Relaxed surfaces of Nb5S16Sn6 (Cm)

Miller indices refer to the conventional cell with roughly a = 5.8 Å, b = 16.8 Å, c = 11.8 Å, beta = 90.0°. A slab's termination, or an adsorbate's site, needn't be the most stable one. Unless it was free, the lattice is the bulk crystal's, which may come from another functional.

A (001) slab (5 Nb, 16 S and 6 Sn atoms), relaxed in r2SCAN+rVV10 with the first 11 atoms held:
27
Lattice="5.7595 0 0 2.8797 8.3619 0 0 0 23.7742" pbc="T T F"
S 1.918 0 10.492
S 4.791 1.654 10.513
S 1.931 3.349 10.515
S 4.811 5.013 10.515
S 7.671 6.708 10.513
Sn 0.598 0 13.285
Sn 3.552 2.789 13.28
Sn 6.432 5.572 13.28
S 3.293 0 13.77
S 6.189 2.809 13.753
S 3.31 5.553 13.753
S 1.924 0 7.393
S 4.799 1.679 7.399
S 1.918 3.356 7.404
S 4.798 5.006 7.404
S 7.678 6.683 7.399
Nb 5.758 0 8.932
Nb 2.872 1.677 8.941
Nb 5.752 6.685 8.941
Nb 5.759 3.34 8.959
Nb 2.88 5.022 8.959
S 0.41 0 15.922
S 3.292 2.784 15.896
S 6.172 5.578 15.896
Sn 3.519 0 16.341
Sn 6.402 2.788 16.326
Sn 3.522 5.573 16.326

A (021) slab (20 Nb, 64 S and 24 Sn atoms), relaxed in r2SCAN+rVV10 with the first 42 atoms held:
108
Lattice="11.5189 0 0 2.8591 14.4263 0 0 0 28.4079" pbc="T T F"
Sn 6.407 8.379 11.703
Sn 12.167 8.379 11.703
S 1.895 5.149 11.944
S 7.655 5.149 11.944
Sn 6.391 12.517 12.183
Sn 12.15 12.517 12.183
S 4.79 1.633 12.392
S 10.55 1.633 12.392
S 3.268 12.143 12.473
S 9.028 12.143 12.473
Nb 5.733 3.882 12.846
Nb 11.493 3.882 12.846
S 4.797 6.119 13.311
S 10.556 6.119 13.311
S 6.139 10.366 13.667
S 11.898 10.366 13.667
S 1.891 2.618 13.772
S 7.65 2.618 13.772
Sn 3.46 9.987 13.981
Sn 9.22 9.987 13.981
Nb 2.86 4.864 14.204
Nb 8.62 4.864 14.204
Sn 3.511 14.13 14.451
Sn 9.271 14.13 14.451
S 1.895 7.092 14.675
S 7.655 7.092 14.675
S 6.148 13.734 14.709
S 11.908 13.734 14.709
S 4.777 3.593 15.108
S 10.536 3.593 15.108
Nb 5.733 5.825 15.576
Nb 11.493 5.825 15.576
S 3.259 12.023 15.996
S 9.018 12.023 15.996
S 4.775 8.055 16.064
S 10.534 8.055 16.064
Sn 6.34 11.602 16.252
Sn 12.099 11.602 16.252
S 1.891 4.535 16.467
S 7.65 4.535 16.467
Sn 3.457 1.317 16.727
Sn 9.216 1.317 16.727
S 11.826 13.96 6.93
S 4.749 13.981 7.17
Nb 11.156 0.123 7.597
Sn 6.39 9.244 7.798
Sn 12.133 9.192 7.794
S 4.77 2.035 7.901
S 10.59 2.371 7.858
S 3.246 9.016 7.858
S 9 9.025 7.856
Nb 8.726 1.049 8.814
Nb 2.886 0.886 8.873
S 1.951 3.141 9.196
S 7.634 3.184 9.191
S 11.896 7.143 9.261
S 6.139 7.188 9.252
Sn 3.49 6.928 9.369
Sn 9.235 6.939 9.38
Sn 3.455 10.834 9.838
Sn 9.225 10.883 9.823
S 13.396 14.148 9.802
S 7.43 14 9.888
Nb 5.653 1.914 10.111
Nb 11.511 1.968 10.141
S 11.953 10.538 10.107
S 6.178 10.563 10.158
S 4.793 4.152 10.581
S 10.52 4.187 10.6
S 7.64 0.635 10.941
S 1.859 0.664 11.072
S 3.323 8.73 11.38
S 9.079 8.759 11.37
Nb 2.862 2.911 11.518
Nb 8.629 2.903 11.491
Nb 2.877 6.754 16.95
S 0.442 0.991 17.034
S 6.198 0.994 17.039
Nb 8.618 6.774 16.966
S 1.886 8.977 17.468
S 7.628 9.025 17.532
S 4.809 5.503 17.824
S 10.518 5.483 17.813
Nb 11.51 7.686 18.324
S 6.186 13.566 18.343
S 11.941 13.564 18.344
Nb 5.628 7.735 18.384
Sn 3.485 13.298 18.579
Sn 9.227 13.327 18.594
S 4.672 9.998 18.725
S 10.576 9.953 18.679
Sn 0.709 2.816 18.999
Sn 6.478 2.817 19.008
S 3.333 2.573 19.15
S 9.09 2.573 19.185
S 1.897 6.441 19.221
S 7.635 6.49 19.281
Nb 8.732 8.618 19.649
Nb 3.002 8.636 19.67
S 0.43 0.761 20.537
S 6.182 0.76 20.544
Sn 3.548 0.535 20.637
Sn 9.326 0.521 20.641
S 4.667 7.254 20.584
S 10.577 7.252 20.587
Nb 11.188 9.482 20.87
S 13.447 9.93 21.379
S 9.013 10.095 21.561
